Relaxed surfaces of Ba3Nb2O8 (R-3m)

Miller indices refer to the conventional cell with roughly a = 6.0 Å, c = 21.3 Å. A slab's termination, or an adsorbate's site, needn't be the most stable one. Unless it was free, the lattice is the bulk crystal's, which may come from another functional.

A (01-15) slab (9 Ba, 6 Nb and 24 O atoms), relaxed in RPBE with the first 13 atoms held:
39
Lattice="6.2635 0 0 3.1317 11.5316 0 0 0 25.249" pbc="T T F"
O 3.132 0.006 11.267
O 4.726 8.249 11.51
O 7.801 8.249 11.51
O 3.132 2.918 12.087
Nb 6.263 7.929 12.535
Ba 6.263 3.402 12.644
Ba 3.132 5.678 12.605
Ba 3.132 10.306 12.624
Nb 3.132 1.151 12.714
O 6.263 6.161 13.162
O 1.595 0.831 13.739
O 4.669 0.831 13.739
O 6.263 9.074 13.982
O 6.263 4.422 7.906
O 1.604 0.981 8.382
O 4.66 0.981 8.382
O 6.263 7.421 8.632
Ba 6.263 10.357 9.021
Ba 3.132 3.056 9.182
Nb 6.263 5.626 9.236
Nb 6.263 0.634 9.253
Ba 3.132 7.61 9.498
O 3.132 10.293 9.568
O 1.6 5.289 10.237
O 4.664 5.289 10.237
O 6.263 1.541 10.872
O 3.132 7.539 14.377
O 1.532 3.791 15.012
O 4.732 3.791 15.012
O 3.132 10.318 15.681
Ba 6.263 1.469 15.751
Nb 3.132 3.454 16.013
Nb 3.132 8.446 15.996
Ba 6.263 6.024 16.067
Ba 6.263 10.254 16.228
O 3.132 1.659 16.617
O 4.735 8.098 16.867
O 7.791 8.098 16.867
O 3.132 4.658 17.343

A (01-15) slab (9 Ba, 6 Nb and 24 O atoms), relaxed in RPBE with the first 25 atoms held:
39
Lattice="6.2635 0 0 3.1317 11.5316 0 0 0 25.249" pbc="T T F"
O 6.263 4.422 6.656
O 1.604 0.981 7.132
O 4.66 0.981 7.132
O 6.263 7.421 7.382
Ba 6.263 10.357 7.771
Ba 3.132 3.056 7.932
Nb 6.263 0.634 8.003
Nb 6.263 5.626 7.986
Ba 3.132 7.61 8.248
O 3.132 10.293 8.318
O 1.6 5.289 8.987
O 4.664 5.289 8.987
O 6.263 1.541 9.622
O 3.132 0.006 10.017
O 4.726 8.249 10.26
O 7.801 8.249 10.26
O 3.132 2.918 10.837
Nb 6.263 7.929 11.285
Ba 6.263 3.402 11.394
Ba 3.132 5.678 11.355
Ba 3.132 10.306 11.374
Nb 3.132 1.151 11.464
O 6.263 6.161 11.912
O 1.595 0.831 12.489
O 4.669 0.831 12.489
O 6.263 9.144 12.68
O 3.132 7.555 13.108
O 1.532 3.789 13.774
O 4.732 3.789 13.774
O 3.132 10.317 14.433
Ba 6.263 1.464 14.499
Nb 3.132 8.443 14.736
Nb 3.132 3.448 14.772
Ba 6.263 5.999 14.842
Ba 6.263 10.257 14.953
O 3.132 1.651 15.369
O 4.738 8.086 15.598
O 7.789 8.086 15.598
O 3.132 4.646 16.109

A (01-15) slab with H added as an adsorbate (9 Ba, 1 H, 6 Nb and 24 O atoms, net moment 1 μB), relaxed in RPBE with the first 25 atoms held:
40
Lattice="6.2635 0 0 3.1317 11.5316 0 0 0 25.249" pbc="T T F"
O 6.263 4.422 6.656
O 1.604 0.981 7.132
O 4.66 0.981 7.132
O 6.263 7.421 7.382
Ba 6.263 10.357 7.771
Ba 3.132 3.056 7.932
Nb 6.263 0.634 8.003
Nb 6.263 5.626 7.986
Ba 3.132 7.61 8.248
O 3.132 10.293 8.318
O 1.6 5.289 8.987
O 4.664 5.289 8.987
O 6.263 1.541 9.622
O 3.132 0.006 10.017
O 4.726 8.249 10.26
O 7.801 8.249 10.26
O 3.132 2.918 10.837
Nb 6.263 7.929 11.285
Ba 6.263 3.402 11.394
Ba 3.132 5.678 11.355
Ba 3.132 10.306 11.374
Nb 3.132 1.151 11.464
O 6.263 6.161 11.912
O 1.595 0.831 12.489
O 4.669 0.831 12.489
O 6.255 9.143 12.685
O 3.13 7.643 13.09
O 4.425 3.987 13.433
O 1.473 3.829 13.993
Ba 6.36 1.469 14.584
O 3.125 10.334 14.552
Nb 3.168 3.37 14.707
Ba 6.151 5.949 14.804
Nb 3.09 8.445 14.759
Ba 6.223 10.212 14.942
O 2.901 1.606 15.273
O 4.663 8.019 15.649
O 7.747 8.028 15.596
O 4.771 3.807 16.089
H 4.5 3.79 17.02

A (01-15) slab (9 Ba, 6 Nb and 24 O atoms), relaxed in RPBE with the first 25 atoms held:
39
Lattice="6.2635 0 0 3.1317 11.5316 0 0 0 25.249" pbc="T T F"
O 6.263 4.422 6.656
O 1.604 0.981 7.132
O 4.66 0.981 7.132
O 6.263 7.421 7.382
Ba 6.263 10.357 7.771
Ba 3.132 3.056 7.932
Nb 6.263 0.634 8.003
Nb 6.263 5.626 7.986
Ba 3.132 7.61 8.248
O 3.132 10.293 8.318
O 1.6 5.289 8.987
O 4.664 5.289 8.987
O 6.263 1.541 9.622
O 3.132 0.006 10.017
O 4.726 8.249 10.26
O 7.801 8.249 10.26
O 3.132 2.918 10.837
Nb 6.263 7.929 11.285
Ba 6.263 3.402 11.394
Ba 3.132 5.678 11.355
Ba 3.132 10.306 11.374
Nb 3.132 1.151 11.464
O 6.263 6.161 11.912
O 1.595 0.831 12.489
O 4.669 0.831 12.489
O 6.251 9.149 12.676
O 2.996 7.489 13.181
O 1.762 3.873 13.445
O 4.802 3.751 14.374
O 3.296 10.292 14.41
Ba 6.333 1.423 14.555
Nb 3.167 8.433 14.769
Nb 2.969 3.481 14.855
Ba 6.54 5.975 14.938
Ba 6.2 10.215 14.959
O 2.649 1.7 15.391
O 4.778 8.01 15.59
O 7.847 8.222 15.715
O 2.344 4.667 16.086

A (01-15) slab with H added as an adsorbate (9 Ba, 1 H, 6 Nb and 24 O atoms, net moment 1 μB), relaxed in r2SCAN with the first 13 atoms held:
40
Lattice="6.0604 0 0 3.0302 11.2803 0 0 0 25.0929" pbc="T T F"
O 5.473 4.409 6.782
O 4.612 0.967 6.939
O 1.69 1.171 7.169
O 5.782 7.407 7.404
Ba 6.096 10.236 7.814
Nb 6.128 0.816 7.946
Ba 3.37 3.132 7.948
Nb 6.022 5.635 7.98
Ba 3.127 7.652 8.143
O 3.155 10.265 8.379
O 1.736 5.367 8.58
O 4.779 5.31 9.333
O 5.836 1.844 9.465
O 2.79 0.233 9.965
O 7.472 8.437 10.088
O 4.417 8.083 10.309
O 2.947 3.164 10.682
Ba 6.105 3.628 11.239
Nb 6.045 8.076 11.204
Nb 3.052 1.425 11.339
Ba 3.227 10.421 11.261
Ba 3.057 5.864 11.393
O 6.414 6.394 11.955
O 4.622 1.094 12.285
O 5.827 9.518 12.323
O 1.579 1.239 12.44
O 4.383 4.066 13.26
O 3.719 7.247 13.45
O 1.375 4.041 14.085
Ba 6.022 1.765 14.427
O 3.191 10.477 14.361
Nb 3.153 3.742 14.635
Ba 5.819 6.152 14.647
Nb 3.035 8.577 14.569
Ba 6.054 10.606 14.553
O 7.306 8.325 14.782
O 3.373 1.957 15.159
O 3.751 4.868 15.905
O 4.667 8.554 15.856
H 4.454 8.389 16.777

A (01-15) slab with H added as an adsorbate (9 Ba, 1 H, 6 Nb and 24 O atoms, net moment 1 μB), relaxed in r2SCAN with the first 13 atoms held:
40
Lattice="6.0604 0 0 3.0302 11.2803 0 0 0 25.0929" pbc="T T F"
O 5.473 4.409 6.782
O 4.612 0.967 6.939
O 1.69 1.171 7.169
O 5.782 7.407 7.404
Ba 6.096 10.236 7.814
Nb 6.128 0.816 7.946
Ba 3.37 3.132 7.948
Nb 6.022 5.635 7.98
Ba 3.127 7.652 8.143
O 3.155 10.265 8.379
O 1.736 5.367 8.58
O 4.779 5.31 9.333
O 5.836 1.844 9.465
O 3.096 0.092 10.059
O 7.465 8.293 10.056
O 4.412 8.221 10.341
O 2.814 3.078 10.653
Ba 2.977 5.86 11.243
Nb 6.045 8.033 11.215
Ba 6.044 3.568 11.307
Ba 2.853 10.353 11.285
Nb 2.987 1.372 11.377
O 6.328 6.329 11.925
O 1.473 1.095 12.411
O 4.533 1.275 12.401
O 6.286 9.328 12.5
O 4.206 4.298 13.138
O 3.501 7.495 13.138
O 1.279 3.96 13.975
O 2.901 10.318 14.146
Ba 6.077 1.623 14.503
Nb 3.075 3.859 14.525
Ba 5.786 6.214 14.641
Nb 3.061 8.506 14.619
Ba 6.125 10.286 14.853
O 3.283 1.995 15.284
O 7.487 8.083 15.348
O 3.552 5.056 15.744
O 4.56 8.394 15.659
H 2.827 1.762 16.154

A (01-15) slab with H added as an adsorbate (9 Ba, 1 H, 6 Nb and 24 O atoms, net moment 1 μB), relaxed in r2SCAN with the first 13 atoms held:
40
Lattice="6.0604 0 0 3.0302 11.2803 0 0 0 25.0929" pbc="T T F"
O 5.473 4.409 6.782
O 4.612 0.967 6.939
O 1.69 1.171 7.169
O 5.782 7.407 7.404
Ba 6.096 10.236 7.814
Nb 6.128 0.816 7.946
Ba 3.37 3.132 7.948
Nb 6.022 5.635 7.98
Ba 3.127 7.652 8.143
O 3.155 10.265 8.379
O 1.736 5.367 8.58
O 4.779 5.31 9.333
O 5.836 1.844 9.465
O 3.146 0.122 10.041
O 7.44 8.328 9.999
O 4.408 8.249 10.35
O 2.861 3.107 10.65
Nb 6.056 8.058 11.185
Ba 6.057 3.601 11.255
Ba 3.015 5.824 11.348
Ba 2.826 10.392 11.259
Nb 2.99 1.393 11.365
O 6.332 6.349 11.889
O 1.42 1.099 12.301
O 4.505 1.237 12.429
O 6.369 9.337 12.483
O 4.297 4.254 13.227
O 3.534 7.581 13.161
O 1.416 4.083 13.778
O 3.002 10.434 14.271
Ba 6.126 1.803 14.453
Nb 3.077 3.645 14.51
Ba 5.907 6.221 14.571
Nb 3.121 8.591 14.656
Ba 6.146 10.425 14.719
O 2.817 1.884 15.059
O 7.553 8.142 15.374
O 4.607 8.397 15.703
O 4.713 4.004 15.84
H 4.49 4.004 16.774

A (01-15) slab with F added as an adsorbate (9 Ba, 1 F, 6 Nb and 24 O atoms, net moment 1 μB), relaxed in r2SCAN with the first 25 atoms held:
40
Lattice="6.0604 0 0 3.0302 11.2803 0 0 0 25.0929" pbc="T T F"
O 6.06 4.286 6.831
O 1.585 1.098 7.109
O 4.476 1.098 7.109
O 6.06 7.37 7.355
Ba 6.06 10.215 7.812
Ba 3.03 3.134 7.947
Nb 6.06 0.797 7.98
Nb 6.06 5.615 8.032
Ba 3.03 7.616 8.178
O 3.03 10.223 8.306
O 1.563 5.36 9.043
O 4.497 5.36 9.043
O 6.06 1.684 9.602
O 3.03 0.242 9.964
O 4.548 8.307 10.174
O 7.572 8.307 10.174
O 3.03 3.146 10.765
Nb 6.06 8.02 11.205
Ba 6.06 3.592 11.308
Ba 3.03 5.83 11.285
Ba 3.03 10.351 11.296
Nb 3.03 1.401 11.388
O 6.06 6.276 11.828
O 1.518 1.115 12.419
O 4.542 1.115 12.419
O 6.093 9.281 12.547
O 3.11 7.802 12.962
O 1.726 4.127 13.292
O 4.598 4.007 13.697
O 2.99 10.495 14.334
Ba 6.073 1.816 14.47
Nb 2.953 3.745 14.614
Nb 3.115 8.637 14.608
Ba 6.127 6.26 14.72
Ba 6.172 10.472 14.73
O 3.088 1.973 15.101
O 7.633 8.226 15.507
O 4.725 8.376 15.451
O 3.783 5.234 15.578
F 1.324 4.062 15.884

A (01-15) slab with F added as an adsorbate (9 Ba, 1 F, 6 Nb and 24 O atoms, net moment 1 μB), relaxed in r2SCAN with the first 25 atoms held:
40
Lattice="6.0604 0 0 3.0302 11.2803 0 0 0 25.0929" pbc="T T F"
O 6.06 4.286 6.831
O 1.585 1.098 7.109
O 4.476 1.098 7.109
O 6.06 7.37 7.355
Ba 6.06 10.215 7.812
Ba 3.03 3.134 7.947
Nb 6.06 0.797 7.98
Nb 6.06 5.615 8.032
Ba 3.03 7.616 8.178
O 3.03 10.223 8.306
O 1.563 5.36 9.043
O 4.497 5.36 9.043
O 6.06 1.684 9.602
O 3.03 0.242 9.964
O 4.548 8.307 10.174
O 7.572 8.307 10.174
O 3.03 3.146 10.765
Nb 6.06 8.02 11.205
Ba 6.06 3.592 11.308
Ba 3.03 5.83 11.285
Ba 3.03 10.351 11.296
Nb 3.03 1.401 11.388
O 6.06 6.276 11.828
O 1.518 1.115 12.419
O 4.542 1.115 12.419
O 5.994 9.09 12.683
O 4.362 4.317 13.213
O 2.765 6.871 13.662
O 1.346 4.006 13.812
O 2.839 9.987 13.89
Ba 6.035 1.693 14.521
Nb 3.078 4.082 14.502
Ba 6.055 6.411 14.603
Nb 2.959 8.397 14.819
Ba 6.041 10.45 14.983
O 3.521 2.529 15.315
O 3.269 5.625 15.638
O 4.621 8.366 15.58
O 7.506 8.377 15.829
F 1.135 0.323 16.105

A (01-15) slab with F added as an adsorbate (9 Ba, 1 F, 6 Nb and 24 O atoms, net moment 1 μB), relaxed in HSE06+D4 with the first 25 atoms held:
40
Lattice="6.0604 0 0 3.0302 11.2803 0 0 0 25.0929" pbc="T T F"
O 6.06 4.286 6.831
O 1.585 1.098 7.109
O 4.476 1.098 7.109
O 6.06 7.37 7.355
Ba 6.06 10.215 7.812
Ba 3.03 3.134 7.947
Nb 6.06 0.797 7.98
Nb 6.06 5.615 8.032
Ba 3.03 7.616 8.178
O 3.03 10.223 8.306
O 1.563 5.36 9.043
O 4.497 5.36 9.043
O 6.06 1.684 9.602
O 3.03 0.242 9.964
O 4.548 8.307 10.174
O 7.572 8.307 10.174
O 3.03 3.146 10.765
Nb 6.06 8.02 11.205
Ba 6.06 3.592 11.308
Ba 3.03 5.83 11.285
Ba 3.03 10.351 11.296
Nb 3.03 1.401 11.388
O 6.06 6.276 11.828
O 1.518 1.115 12.419
O 4.542 1.115 12.419
O 6.092 9.268 12.535
O 3.115 7.796 12.939
O 1.757 4.129 13.279
O 4.607 3.969 13.712
O 2.965 10.466 14.31
Ba 6.076 1.784 14.438
Nb 2.962 3.716 14.593
Nb 3.112 8.62 14.572
Ba 6.122 6.233 14.707
Ba 6.182 10.435 14.715
O 3.056 1.951 15.063
O 4.717 8.359 15.401
O 7.642 8.185 15.455
O 3.816 5.171 15.601
F 1.354 4.062 15.864
